Relaxed point defects in MgGeRh2 (I4/mmm)

Each is one defect in a periodic cell, named by the atoms that it adds and removes. Nearby atoms may have rearranged, and its site needn't be the most stable one. Unless it was free, the lattice is the bulk crystal's, which may come from another functional.

One interstitial H atom (Ge4HMg4Rh8), relaxed in r2SCAN with the lattice free:
17
Lattice="4.2145 4.1565 0 4.2134 -4.1562 0 -6.3201 6.2344 -6.7548" pbc="T T T"
Rh -2.763 4.069 -6.747
H -1.495 5.155 -6.747
Rh 0.128 5.59 -6.747
Rh -4.135 6.749 -6.747
Rh -1.491 8.263 -6.747
Mg -2.003 2.023 -5.158
Mg -2.058 6.187 -5.136
Ge 0.135 4.066 -4.798
Ge 0.021 8.269 -4.798
Rh -2.035 4.092 -3.412
Rh 0.081 6.162 -3.426
Rh 0.072 2.013 -3.328
Rh 2.187 4.084 -3.314
Ge 2.242 1.988 -1.942
Ge 6.341 2.034 -1.941
Mg 0.104 -0.055 -1.581
Mg 4.263 -0.047 -1.604
